Relaxed structures: NiAl(110) on ZrO2(001) (baddeleyite structure)

The metal film is strained to fit the substrate, and the learned potential PET-MAD placed it. DFT then relaxed the substrate's upper half and the film's two nearest planes, with the rest of the film rigid.

The substrate's slab alone (48 O and 24 Zr atoms), relaxed in r2SCAN+rVV10:
72
Lattice="5.1307 0 0 0 15.6971 0 0 0 28.8865" pbc="T T F"
O 1.502 1.522 5.5
O 1.502 6.755 5.5
O 1.502 11.987 5.5
O 3.831 4.196 5.853
O 3.831 9.428 5.853
O 3.831 14.66 5.853
Zr 0.28 0.241 6.418
Zr 0.28 5.473 6.418
Zr 0.28 10.706 6.418
Zr 2.656 2.786 6.655
Zr 2.656 8.018 6.655
Zr 2.656 13.25 6.655
O 4.166 1.551 7.164
O 4.166 6.784 7.164
O 4.166 12.016 7.164
O 1.073 3.913 7.59
O 1.073 9.145 7.59
O 1.073 14.378 7.59
O 1.43 1.223 8.071
O 1.43 6.456 8.071
O 1.43 11.688 8.071
O 3.413 3.55 8.598
O 3.413 8.783 8.598
O 3.413 14.015 8.598
Zr 5.085 2.394 9.004
Zr 5.085 7.626 9.004
Zr 5.085 12.858 9.004
Zr 2.214 4.996 9.369
Zr 2.214 10.229 9.369
Zr 2.214 15.461 9.369
O 3.872 0.945 9.763
O 3.872 6.177 9.763
O 3.872 11.41 9.763
O 0.624 3.881 10.402
O 0.624 9.114 10.402
O 0.624 14.346 10.402
O 1.077 1.329 10.714
O 1.077 6.562 10.714
O 1.077 11.794 10.714
O 3.002 4.274 11.239
O 3.002 9.506 11.239
O 3.002 14.738 11.239
Zr 4.639 0.237 11.675
Zr 4.639 5.469 11.675
Zr 4.639 10.702 11.675
Zr 1.778 2.849 12.033
Zr 1.778 8.081 12.033
Zr 1.778 13.313 12.033
O 3.437 1.673 12.448
O 3.437 6.906 12.448
O 3.437 12.138 12.448
O 0.306 4.016 12.957
O 0.306 9.249 12.957
O 0.306 14.481 12.957
O 0.647 1.33 13.477
O 0.647 6.562 13.477
O 0.647 11.794 13.477
O 2.706 3.705 13.861
O 2.706 8.937 13.861
O 2.706 14.169 13.861
Zr 4.199 2.454 14.391
Zr 4.199 7.686 14.391
Zr 4.199 12.918 14.391
Zr 1.453 5.004 14.624
Zr 1.453 10.237 14.624
Zr 1.453 15.469 14.624
O 3.021 1.054 15.202
O 3.021 6.287 15.202
O 3.021 11.519 15.202
O 0.226 3.724 15.535
O 0.226 8.956 15.535
O 0.226 14.188 15.535

The strained film alone (28 Al and 28 Ni atoms), relaxed in r2SCAN+rVV10:
56
Lattice="5.1307 0 0 0 15.6971 0 0 0 28.8865" pbc="T T F"
Al 2.643 0.514 17.412
Al 1.177 2.756 17.412
Al 4.842 4.999 17.412
Al 3.376 7.241 17.412
Al 1.91 9.484 17.412
Al 0.444 11.726 17.412
Al 4.109 13.969 17.412
Ni 0.077 0.514 17.564
Ni 3.742 2.756 17.564
Ni 2.276 4.999 17.564
Ni 0.81 7.241 17.564
Ni 4.475 9.484 17.564
Ni 3.009 11.726 17.564
Ni 1.543 13.969 17.564
Al 4.475 1.635 19.534
Al 3.009 3.878 19.534
Al 1.544 6.12 19.534
Al 0.078 8.363 19.534
Al 3.742 10.605 19.534
Al 2.276 12.847 19.534
Al 0.811 15.09 19.534
Ni 1.91 1.635 19.551
Ni 0.444 3.878 19.551
Ni 4.109 6.12 19.551
Ni 2.643 8.362 19.551
Ni 1.177 10.605 19.551
Ni 4.842 12.847 19.551
Ni 3.376 15.09 19.551
Ni 0.079 0.515 21.596
Al 2.644 0.515 21.596
Al 1.178 2.757 21.596
Ni 3.744 2.757 21.596
Ni 2.278 5 21.596
Al 4.843 5 21.596
Ni 0.812 7.242 21.596
Al 3.377 7.242 21.596
Al 1.911 9.485 21.596
Ni 4.477 9.485 21.596
Al 0.445 11.727 21.596
Ni 3.011 11.727 21.596
Ni 1.545 13.97 21.596
Al 4.11 13.97 21.596
Ni 1.911 1.636 23.616
Al 4.477 1.636 23.616
Ni 0.445 3.879 23.616
Al 3.011 3.879 23.616
Al 1.545 6.121 23.616
Ni 4.11 6.121 23.616
Al 0.079 8.363 23.616
Ni 2.644 8.363 23.616
Ni 1.178 10.606 23.616
Al 3.744 10.606 23.616
Al 2.278 12.848 23.616
Ni 4.843 12.848 23.616
Al 0.812 15.091 23.616
Ni 3.377 15.091 23.616
